Relaxed structures: MgS/MgS0.75Te0.25 on GaAs(110)

Each layer is strained to the substrate's lattice, and an alloy is one quasirandom cell.

Bulk MgS0.75Te0.25, strained in its (110) plane (16 Mg, 12 S and 4 Te atoms), relaxed in r2SCAN+rVV10:
32
Lattice="7.9917 0 0 0 11.302 0 0 0 8.5423" pbc="T T T"
Mg 0.051 0.036 1.113
S 1.984 4.152 1.137
S 6.009 4.161 1.156
S 1.965 9.87 1.171
S 6.058 9.907 1.175
Mg 0.004 5.57 1.257
Mg 3.993 5.566 1.253
Mg 3.991 11.161 1.26
Mg 5.998 2.622 3.026
S 0.048 1.337 3.173
S 3.954 1.337 3.163
Mg 1.997 2.794 3.188
S 3.961 7.103 3.177
S 7.991 7.068 3.171
Mg 1.943 8.504 3.189
Mg 6.005 8.481 3.198
Mg 3.995 11.219 5.123
Mg 0.142 5.724 5.169
Mg 3.833 5.722 5.182
S 1.95 9.908 5.222
S 6.04 9.915 5.22
Mg 0 0.088 5.296
S 1.979 4.149 5.253
Te 5.995 4.099 5.292
S 0.061 1.3 7.509
Te 3.946 1.268 7.491
Mg 1.843 3.008 7.462
Te 0.009 7.078 7.516
Te 3.993 7.09 7.522
Mg 1.999 8.898 7.464
Mg 5.996 8.894 7.463
Mg 6.162 2.802 7.684

A superlattice of the two layers (64 Mg, 56 S and 8 Te atoms), relaxed in r2SCAN:
128
Lattice="7.9917 0 0 0 11.302 0 0 0 33.0324" pbc="T T T"
Mg 0.018 0.083 1.008
S 1.964 4.156 0.993
S 6.01 4.173 1.105
Mg 3.98 5.546 1.11
S 1.957 9.925 1.104
S 6.037 9.942 1.057
Mg 0.002 5.595 1.152
Mg 3.988 11.223 1.245
Mg 1.988 2.804 3.042
Mg 1.985 8.436 3.04
Mg 6.003 8.451 3.011
S 3.991 1.415 3.148
S 7.99 1.404 3.06
Mg 5.997 2.796 3.114
S 3.996 7.035 3.053
S 7.986 7.032 3.105
S 1.999 4.22 5.046
S 1.998 9.85 5.049
S 5.99 9.852 5.035
Mg 0 11.264 5.042
S 5.989 4.227 5.088
Mg -0.001 5.626 5.097
Mg 3.994 5.642 5.068
Mg 3.992 11.262 5.105
S 0 1.381 7.043
Mg 1.996 2.803 7.05
S 3.994 1.39 7.082
Mg 5.994 2.796 7.069
S 0 7.046 7.079
S 3.994 7.047 7.066
Mg 1.996 8.455 7.059
Mg 5.994 8.457 7.052
S 1.997 4.212 9.055
S 5.994 4.216 9.057
Mg 0.001 5.627 9.068
Mg 3.995 5.628 9.061
S 1.997 9.867 9.056
S 5.995 9.866 9.056
Mg 0.001 11.281 9.052
Mg 3.995 11.274 9.069
Mg 5.995 2.796 11.044
S 0.002 1.386 11.056
S 3.995 1.39 11.057
Mg 1.998 2.803 11.06
S 0.002 7.044 11.059
S 3.996 7.043 11.058
Mg 1.998 8.455 11.052
Mg 5.995 8.457 11.059
S 5.996 4.22 13.026
Mg 0.003 5.625 13.049
Mg 3.996 11.275 13.047
S 2 4.212 13.065
Mg 3.997 5.627 13.054
S 1.998 9.864 13.051
S 5.997 9.865 13.065
Mg 0.003 11.282 13.061
S 4 1.399 15.029
Mg 5.995 2.811 15.013
S -0.001 7.031 15.043
Mg 1.999 8.43 15.034
S 0.002 1.396 15.063
Mg 2.002 2.813 15.078
S 4.002 7.034 15.054
Mg 5.998 8.447 15.064
S 5.992 4.232 17
Mg 0.006 5.637 17.049
S 2.001 9.848 17.015
Mg 0.015 11.249 17.039
Mg 3.991 11.242 16.98
S 2.005 4.228 17.092
Mg 3.996 5.657 17.076
S 5.999 9.852 17.072
Mg 6.007 2.652 18.856
S 0.045 1.337 19.045
S 3.961 1.347 18.956
S 0.026 7.109 19.005
Mg 1.997 2.801 19.087
S 3.973 7.124 19.052
Mg 6.011 8.497 19.129
Mg 1.984 8.55 19.081
Mg 4.003 11.263 20.946
Mg 0.153 5.741 20.993
Mg 3.838 5.709 21.027
Te 6.009 4.111 21.131
S 1.977 4.155 21.14
S 1.954 9.96 21.099
S 6.041 9.956 21.116
Mg 7.988 0.137 21.185
Te 3.949 1.286 23.341
Mg 1.85 3.017 23.348
Te 0.016 7.1 23.35
Mg 2.014 8.92 23.33
Mg 5.991 8.903 23.341
S 0.046 1.343 23.386
Te 3.993 7.094 23.364
Mg 6.143 2.847 23.541
Mg 0.033 0.056 25.509
S 1.976 4.176 25.547
S 6.011 4.192 25.568
Mg 3.982 5.582 25.646
S 1.957 9.898 25.571
S 6.043 9.929 25.582
Mg 0.008 5.611 25.651
Mg 3.978 11.19 25.667
Mg 6 2.65 27.445
S 0.039 1.355 27.567
S 3.952 1.37 27.564
Mg 1.983 2.807 27.587
S 0.018 7.1 27.571
S 3.973 7.122 27.567
Mg 1.968 8.535 27.592
Mg 6.018 8.5 27.602
Mg 3.992 11.248 29.519
S 1.978 4.167 29.64
Mg 0.149 5.748 29.565
Mg 3.838 5.726 29.558
S 1.948 9.942 29.624
S 6.034 9.945 29.611
Mg 7.985 0.119 29.69
Te 6.004 4.121 29.715
Mg 1.844 3.002 31.835
S 0.043 1.325 31.891
Te 3.942 1.27 31.909
Te 0.016 7.126 31.909
Te 3.981 7.114 31.893
Mg 5.983 8.918 31.85
Mg 2.012 8.954 31.885
Mg 6.141 2.823 32.113
